Relaxed structures from a DFT study of Ge on Si's site at the 90° Shockley partial in Si (Fd-3m)

They can include metastable forms and reference structures, such as a clean host or a free molecule. Learned potentials proposed many of the starting structures, and made any amorphous part.

The defect in the dipole's cell (GeSi575), relaxed in r2SCAN:
576
Lattice="18.8602 -18.9094 0.0129 21.0645 18.9094 -0.0214 0 0 15.3992" pbc="T T T"
Si 19.641 -16.149 0.018
Si 21.829 -15.348 0.019
Si 15.072 -12.996 0.015
Si 21.738 -12.991 0.014
Si 17.293 -12.202 0.017
Si 23.923 -12.161 0.013
Si 10.553 -9.858 0.017
Si 17.262 -9.837 0.013
Si 23.899 -9.82 0.009
Si 19.488 -9.052 0.012
Si 19.519 -6.692 0.012
Si 26.127 -6.699 0.001
Si 8.259 -5.883 0.01
Si 15.071 -5.894 0.006
Si 21.746 -5.903 0.009
Si 28.34 -5.932 0.023
Si 28.385 -3.587 0.031
Si 15.169 -3.529 0.004
Si 21.851 -3.545 0.009
Si 3.679 -2.757 0.02
Si 17.442 -2.755 0.005
Si 24.085 -2.757 0.001
Si 17.739 -0.406 0.013
Si 1.081 0.397 0.03
Si 19.977 0.398 -0.005
Si 20.258 2.748 0.006
Si 34.017 2.704 0.014
Si 7.34 2.791 0.001
Si 13.744 2.895 0.017
Ge 29.331 3.429 0.044
Si 22.508 3.543 0.006
Si 36.226 3.548 0.005
Si 15.953 3.605 0.007
Si 16.015 5.94 0.01
Si 22.617 5.902 0.004
Si 29.362 5.865 0.022
Si 18.226 6.71 0.003
Si 24.861 6.678 0.007
Si 31.614 6.652 -0.001
Si 24.892 9.045 0.004
Si 11.643 9.062 -0.009
Si 18.248 9.057 0.005
Si 13.849 9.825 0.025
Si 20.455 9.849 -0.001
Si 27.127 9.829 0.014
Si 20.421 12.204 -0.003
Si 27.102 12.205 0.001
Si 16.02 12.94 -0.011
Si 22.63 12.995 -0.005
Si 22.536 15.354 -0.007
Si 18.104 16.134 -0.011
Si 3.347 -0.398 0.081
Si 7.629 0.428 0.072
Si 13.826 12.158 0.058
Si 30.598 -2.854 0.157
Si 13.349 0.613 0.263
Si 31.137 -0.61 0.66
Si 11.135 0.616 1.255
Si 33.341 -0.605 1.661
Si 11.72 -3.423 1.806
Si 10.578 2.868 1.76
Si 16.325 -16.146 1.942
Si 18.526 -15.344 1.944
Si 18.424 -12.988 1.939
Si 25.024 -12.959 1.923
Si 13.897 -12.255 1.938
Si 20.631 -12.197 1.937
Si 13.893 -9.862 1.93
Si 20.598 -9.841 1.933
Si 27.187 -9.82 1.907
Si 16.133 -9.062 1.94
Si 29.405 -9.096 1.926
Si 9.431 -9.039 1.944
Si 22.806 -9.042 1.935
Si 29.401 -6.776 1.933
Si 16.167 -6.686 1.942
Si 22.835 -6.692 1.933
Si 9.435 -6.635 1.931
Si 18.414 -5.907 1.938
Si 25.05 -5.91 1.926
Si 11.687 -5.822 1.87
Si 25.141 -3.558 1.928
Si 4.833 -3.534 1.949
Si 18.518 -3.543 1.941
Si 33.748 -2.896 1.929
Si 20.769 -2.752 1.931
Si 14.057 -2.7 1.909
Si 21.045 -0.4 1.914
Si 27.612 -0.428 1.885
Si 23.317 0.389 1.865
Si 37.709 0.403 1.915
Si 23.614 2.739 1.922
Si 4.076 2.761 1.934
Si 16.966 2.756 1.937
Si 32.74 3.384 1.936
Si 19.192 3.546 1.934
Si 25.906 3.489 1.92
Si 6.227 3.608 1.905
Si 12.712 3.73 1.922
Si 32.721 5.801 1.921
Si 19.297 5.901 1.929
Si 25.988 5.867 1.921
Si 12.735 6.037 1.931
Si 14.95 6.739 1.935
Si 21.521 6.697 1.928
Si 8.342 6.767 1.862
Si 28.265 9.034 1.941
Si 14.954 9.066 1.946
Si 21.555 9.057 1.927
Si 17.153 9.848 1.93
Si 23.78 9.846 1.926
Si 17.117 12.19 1.928
Si 23.755 12.211 1.924
Si 19.309 12.988 1.923
Si 25.978 13.009 1.927
Si 19.211 15.339 1.915
Si 21.396 16.143 1.916
Si 21.081 18.502 1.926
Si 31.593 -6.011 2.021
Si 27.358 -2.786 1.958
Si 7.057 -2.706 1.957
Si 14.53 -0.372 2.01
Si 4.479 0.414 2.001
Si 16.747 0.401 1.961
Si 28.248 6.637 1.964
Si 31.575 -3.686 2.09
Si 6.792 -0.339 2.107
Si 30.401 2.632 2.06
Si 29.813 0.331 2.329
Si 11.234 -0.341 3.462
Si 34.252 0.336 3.678
Si 9.468 3.683 3.695
Si 26.089 -9.07 3.839
Si 12.776 -9.031 3.847
Si 12.792 -6.631 3.825
Si 24.075 -2.76 3.849
Si 10.659 -2.648 3.754
Si 24.294 -0.405 3.825
Si 36.565 -0.417 3.784
Si 1.103 0.405 3.846
Si 26.513 0.368 3.777
Si 33.992 2.703 3.832
Si 13.685 2.783 3.828
Si 22.519 3.54 3.847
Si 36.214 3.532 3.838
Si 22.628 5.904 3.848
Si 9.45 6.008 3.764
Si 24.876 6.683 3.844
Si 24.91 9.059 3.846
Si 20.412 12.194 3.848
Si 27.145 12.255 3.848
Si 22.62 12.985 3.846
Si 22.518 15.341 3.841
Si 18.108 16.145 3.838
Si 19.648 -16.146 3.869
Si 21.833 -15.342 3.87
Si 15.065 -13.011 3.859
Si 21.734 -12.992 3.862
Si 17.289 -12.213 3.861
Si 23.926 -12.194 3.858
Si 10.547 -9.87 3.863
Si 23.89 -9.851 3.856
Si 17.263 -9.848 3.859
Si 19.488 -9.06 3.858
Si 19.521 -6.7 3.857
Si 26.093 -6.743 3.851
Si 28.308 -6.042 3.854
Si 15.054 -5.87 3.864
Si 21.746 -5.905 3.856
Si 8.322 -5.803 3.865
Si 28.33 -3.735 3.864
Si 34.817 -3.611 3.88
Si 15.127 -3.492 3.87
Si 21.849 -3.55 3.852
Si 8.31 -3.388 3.854
Si 3.654 -2.766 3.865
Si 17.421 -2.743 3.867
Si 3.334 -0.406 3.87
Si 17.723 -0.393 3.922
Si 13.43 0.426 3.901
Si 19.994 0.396 3.873
Si 20.269 2.748 3.856
Si 26.985 2.696 3.877
Si 7.295 2.893 3.857
Si 15.901 3.554 3.858
Si 29.357 5.821 3.916
Si 15.993 5.906 3.859
Si 31.608 6.634 3.855
Si 18.208 6.688 3.853
Si 11.642 6.773 3.852
Si 18.237 9.038 3.851
Si 11.638 9.093 3.859
Si 13.856 9.816 3.878
Si 20.445 9.838 3.852
Si 27.148 9.863 3.857
Si 13.841 12.138 3.91
Si 16.019 12.956 3.862
Si 30.465 -2.875 4.028
Si 29.324 3.421 3.986
Si 7.703 0.603 4.123
Si 29.907 -0.626 4.535
Si 9.907 0.608 5.124
Si 27.693 -0.618 5.523
Si 10.445 2.851 5.628
Si 11.71 -3.434 5.739
Si 33.414 -0.431 5.713
Si 37.696 0.395 5.704
Si 8.357 6.748 5.714
Si 21.102 18.51 5.743
Si 16.302 -16.155 5.788
Si 18.509 -15.356 5.793
Si 18.413 -12.998 5.79
Si 25.023 -12.944 5.796
Si 13.941 -12.207 5.784
Si 20.622 -12.208 5.789
Si 20.587 -9.852 5.786
Si 13.915 -9.831 5.771
Si 27.194 -9.829 5.76
Si 22.795 -9.06 5.78
Si 29.4 -9.066 5.795
Si 9.429 -9.047 5.79
Si 16.151 -9.048 5.782
Si 16.181 -6.681 5.778
Si 22.817 -6.714 5.782
Si 29.397 -6.744 5.802
Si 9.433 -6.646 5.786
Si 31.602 -6.004 5.844
Si 18.425 -5.905 5.781
Si 25.027 -5.945 5.776
Si 11.681 -5.832 5.763
Si 4.817 -3.551 5.781
Si 25.088 -3.609 5.779
Si 18.532 -3.547 5.779
Si 27.298 -2.899 5.769
Si 20.782 -2.751 5.779
Si 33.703 -2.794 5.784
Si 7.027 -2.709 5.771
Si 14.017 -2.695 5.818
Si 21.064 -0.402 5.791
Si 4.318 0.408 5.822
Si 16.588 0.407 5.846
Si 23.303 0.403 5.772
Si 16.953 2.75 5.785
Si 4.08 2.772 5.783
Si 23.599 2.752 5.78
Si 19.188 3.539 5.778
Si 25.874 3.526 5.781
Si 32.859 3.507 5.787
Si 6.236 3.63 5.8
Si 12.658 3.584 5.754
Si 12.703 5.929 5.762
Si 19.295 5.898 5.777
Si 25.972 5.893 5.78
Si 32.784 5.88 5.775
Si 14.915 6.695 5.785
Si 21.523 6.688 5.774
Si 28.228 6.664 5.81
Si 14.936 9.035 5.799
Si 21.555 9.049 5.774
Si 28.258 9.05 5.787
Si 17.144 9.816 5.777
Si 23.78 9.833 5.773
Si 17.12 12.158 5.773
Si 23.75 12.199 5.768
Si 19.305 12.987 5.771
Si 25.971 12.994 5.771
Si 19.215 15.345 5.766
Si 21.403 16.146 5.767
Si 31.58 -3.682 5.899
Si 6.526 -0.374 5.883
Si 14.265 -0.334 5.947
Si 30.635 2.678 5.892
Si 31.229 0.369 6.176
Si 9.813 -0.373 7.309
Si 26.776 0.33 7.539
Si 10.408 -2.681 7.596
Si 24.453 -0.411 7.64
Si 34.517 0.371 7.601
Si 9.464 3.676 7.587
Si 9.441 5.998 7.641
Si 19.643 -16.149 7.718
Si 21.83 -15.348 7.719
Si 15.072 -12.996 7.714
Si 21.739 -12.99 7.713
Si 17.293 -12.202 7.716
Si 23.923 -12.161 7.712
Si 10.549 -9.865 7.717
Si 17.263 -9.836 7.712
Si 23.899 -9.82 7.708
Si 12.785 -9.052 7.698
Si 19.488 -9.052 7.711
Si 26.107 -9.039 7.686
Si 12.814 -6.667 7.675
Si 19.52 -6.691 7.711
Si 26.127 -6.699 7.7
Si 8.259 -5.883 7.71
Si 15.07 -5.896 7.705
Si 21.747 -5.902 7.708
Si 28.34 -5.933 7.723
Si 28.384 -3.588 7.731
Si 34.807 -3.634 7.684
Si 8.184 -3.51 7.698
Si 15.168 -3.53 7.704
Si 21.853 -3.543 7.709
Si 3.679 -2.756 7.72
Si 17.442 -2.756 7.705
Si 24.088 -2.753 7.701
Si 17.739 -0.406 7.713
Si 36.726 -0.411 7.663
Si 1.082 0.397 7.729
Si 19.977 0.398 7.695
Si 20.259 2.748 7.706
Si 27.024 2.691 7.667
Si 34.018 2.706 7.714
Si 7.34 2.791 7.701
Si 13.743 2.895 7.716
Si 29.333 3.431 7.746
Si 22.51 3.543 7.706
Si 36.227 3.549 7.704
Si 15.952 3.605 7.707
Si 29.362 5.829 7.721
Si 16.015 5.941 7.709
Si 22.617 5.902 7.704
Si 31.609 6.643 7.699
Si 11.646 6.74 7.683
Si 18.226 6.711 7.703
Si 24.862 6.677 7.707
Si 24.892 9.044 7.703
Si 11.643 9.062 7.691
Si 18.247 9.057 7.705
Si 13.849 9.824 7.725
Si 20.455 9.849 7.698
Si 27.128 9.828 7.714
Si 20.421 12.205 7.696
Si 27.102 12.204 7.701
Si 16.02 12.941 7.689
Si 22.63 12.995 7.695
Si 22.536 15.354 7.692
Si 18.104 16.134 7.689
Si 3.348 -0.397 7.78
Si 7.629 0.428 7.771
Si 13.827 12.157 7.758
Si 30.598 -2.856 7.857
Si 13.348 0.612 7.963
Si 31.137 -0.612 8.361
Si 11.135 0.616 8.954
Si 33.341 -0.606 9.361
Si 11.719 -3.424 9.505
Si 10.578 2.868 9.46
Si 16.328 -16.146 9.64
Si 18.527 -15.344 9.643
Si 18.424 -12.988 9.638
Si 25.024 -12.959 9.623
Si 13.898 -12.255 9.638
Si 20.631 -12.197 9.637
Si 13.893 -9.862 9.63
Si 20.598 -9.841 9.633
Si 27.187 -9.82 9.607
Si 16.133 -9.062 9.639
Si 29.405 -9.097 9.626
Si 9.431 -9.041 9.643
Si 22.806 -9.042 9.634
Si 29.401 -6.777 9.633
Si 16.167 -6.686 9.641
Si 22.835 -6.692 9.632
Si 9.435 -6.636 9.63
Si 18.414 -5.907 9.637
Si 25.05 -5.91 9.626
Si 11.687 -5.823 9.569
Si 25.141 -3.558 9.628
Si 4.833 -3.534 9.648
Si 18.518 -3.543 9.64
Si 33.748 -2.897 9.628
Si 20.77 -2.752 9.63
Si 14.057 -2.701 9.608
Si 21.046 -0.4 9.613
Si 27.612 -0.429 9.584
Si 23.318 0.389 9.564
Si 37.71 0.403 9.614
Si 23.62 2.739 9.619
Si 4.076 2.761 9.634
Si 16.965 2.756 9.636
Si 32.734 3.385 9.63
Si 19.191 3.546 9.632
Si 25.915 3.489 9.616
Si 6.227 3.608 9.605
Si 12.711 3.73 9.621
Si 32.722 5.801 9.62
Si 19.297 5.901 9.629
Si 25.989 5.866 9.621
Si 12.735 6.037 9.631
Si 14.95 6.739 9.635
Si 21.521 6.697 9.628
Si 8.342 6.767 9.562
Si 28.267 9.029 9.638
Si 14.954 9.066 9.646
Si 21.555 9.057 9.626
Si 17.153 9.847 9.629
Si 23.78 9.846 9.625
Si 17.117 12.19 9.627
Si 23.754 12.211 9.623
Si 19.309 12.988 9.622
Si 25.978 13.01 9.625
Si 19.211 15.339 9.614
Si 21.396 16.143 9.615
Si 21.081 18.502 9.625
Si 31.593 -6.012 9.721
Si 27.357 -2.787 9.657
Si 7.057 -2.706 9.656
Si 14.529 -0.373 9.709
Si 4.479 0.414 9.7
Si 16.747 0.401 9.661
Si 30.385 2.644 9.727
Si 28.251 6.628 9.66
Si 31.575 -3.688 9.79
Si 6.792 -0.339 9.806
Si 29.809 0.337 10.022
Si 11.234 -0.341 11.162
Si 34.254 0.336 11.377
Si 9.468 3.683 11.395
Si 26.089 -9.07 11.539
Si 12.776 -9.031 11.547
Si 12.792 -6.631 11.524
Si 24.075 -2.76 11.548
Si 10.659 -2.648 11.453
Si 24.294 -0.406 11.524
Si 36.566 -0.417 11.483
Si 1.103 0.405 11.546
Si 26.512 0.368 11.475
Si 33.993 2.703 11.525
Si 13.685 2.783 11.527
Si 22.519 3.54 11.542
Si 36.215 3.532 11.534
Si 22.628 5.904 11.547
Si 9.45 6.008 11.464
Si 24.876 6.683 11.543
Si 24.91 9.059 11.545
Si 20.412 12.194 11.548
Si 27.145 12.255 11.545
Si 22.62 12.985 11.546
Si 22.518 15.341 11.54
Si 18.108 16.145 11.538
Si 19.648 -16.146 11.569
Si 21.833 -15.342 11.57
Si 15.066 -13.011 11.558
Si 21.734 -12.992 11.562
Si 17.289 -12.213 11.561
Si 23.926 -12.194 11.557
Si 10.548 -9.87 11.563
Si 23.89 -9.851 11.555
Si 17.263 -9.848 11.559
Si 19.488 -9.06 11.558
Si 19.521 -6.7 11.557
Si 26.093 -6.743 11.55
Si 28.308 -6.042 11.554
Si 15.054 -5.87 11.564
Si 21.746 -5.905 11.556
Si 8.322 -5.803 11.563
Si 28.33 -3.735 11.563
Si 34.818 -3.613 11.579
Si 15.127 -3.492 11.569
Si 21.849 -3.55 11.552
Si 8.31 -3.388 11.554
Si 3.654 -2.766 11.564
Si 17.421 -2.743 11.566
Si 3.334 -0.406 11.57
Si 17.723 -0.393 11.621
Si 13.43 0.426 11.601
Si 19.994 0.396 11.572
Si 20.269 2.748 11.553
Si 26.985 2.696 11.577
Si 7.295 2.893 11.556
Si 15.901 3.554 11.557
Si 29.357 5.82 11.616
Si 15.993 5.906 11.559
Si 31.609 6.634 11.554
Si 18.208 6.688 11.552
Si 11.642 6.773 11.552
Si 18.237 9.038 11.55
Si 11.638 9.092 11.559
Si 13.856 9.816 11.578
Si 20.445 9.838 11.551
Si 27.148 9.863 11.552
Si 13.841 12.138 11.61
Si 16.019 12.955 11.561
Si 30.464 -2.873 11.724
Si 29.325 3.42 11.672
Si 7.703 0.603 11.823
Si 29.907 -0.623 12.229
Si 9.907 0.607 12.824
Si 27.693 -0.617 13.222
Si 10.445 2.851 13.328
Si 11.71 -3.433 13.439
Si 33.418 -0.436 13.411
Si 37.697 0.395 13.404
Si 8.357 6.748 13.414
Si 21.102 18.51 13.442
Si 16.3 -16.155 13.486
Si 18.508 -15.357 13.492
Si 18.413 -12.998 13.49
Si 25.023 -12.944 13.496
Si 13.941 -12.206 13.483
Si 20.622 -12.208 13.488
Si 20.587 -9.852 13.486
Si 13.916 -9.83 13.47
Si 27.194 -9.829 13.46
Si 22.795 -9.06 13.48
Si 29.4 -9.066 13.494
Si 9.43 -9.046 13.489
Si 16.151 -9.047 13.481
Si 16.181 -6.68 13.478
Si 22.816 -6.714 13.482
Si 29.397 -6.744 13.502
Si 9.434 -6.645 13.485
Si 31.601 -6.002 13.543
Si 18.425 -5.905 13.481
Si 25.027 -5.945 13.475
Si 11.681 -5.831 13.463
Si 4.817 -3.551 13.48
Si 25.088 -3.609 13.478
Si 18.532 -3.547 13.479
Si 27.298 -2.899 13.468
Si 20.782 -2.752 13.479
Si 33.705 -2.797 13.483
Si 7.027 -2.709 13.47
Si 14.018 -2.695 13.518
Si 21.063 -0.402 13.49
Si 4.318 0.408 13.522
Si 16.589 0.407 13.545
Si 23.302 0.402 13.472
Si 16.954 2.75 13.484
Si 4.079 2.772 13.483
Si 23.593 2.752 13.477
Si 19.189 3.539 13.476
Si 25.865 3.527 13.475
Si 32.868 3.508 13.48
Si 6.236 3.63 13.5
Si 12.658 3.584 13.454
Si 12.703 5.929 13.462
Si 19.295 5.898 13.476
Si 25.972 5.893 13.48
Si 32.785 5.882 13.474
Si 14.915 6.695 13.484
Si 21.523 6.688 13.473
Si 28.226 6.672 13.505
Si 14.937 9.035 13.499
Si 21.555 9.048 13.473
Si 28.256 9.055 13.484
Si 17.144 9.816 13.476
Si 23.78 9.834 13.472
Si 17.12 12.158 13.473
Si 23.75 12.199 13.468
Si 19.305 12.987 13.471
Si 25.971 12.994 13.47
Si 19.215 15.344 13.465
Si 21.403 16.146 13.466
Si 31.579 -3.68 13.597
Si 6.526 -0.374 13.583
Si 14.266 -0.334 13.646
Si 30.655 2.666 13.558
Si 31.235 0.363 13.869
Si 9.813 -0.373 15.009
Si 26.768 0.322 15.239
Si 10.408 -2.681 15.296
Si 24.447 -0.416 15.34
Si 34.518 0.37 15.3
Si 9.464 3.676 15.287
Si 9.442 5.998 15.341
Si 12.788 -9.048 15.397
Si 26.106 -9.039 15.385
Si 12.816 -6.664 15.375
Si 34.808 -3.634 15.384
Si 8.184 -3.51 15.398
Si 36.726 -0.411 15.362
Si 26.988 2.681 15.366
Si 11.646 6.74 15.382
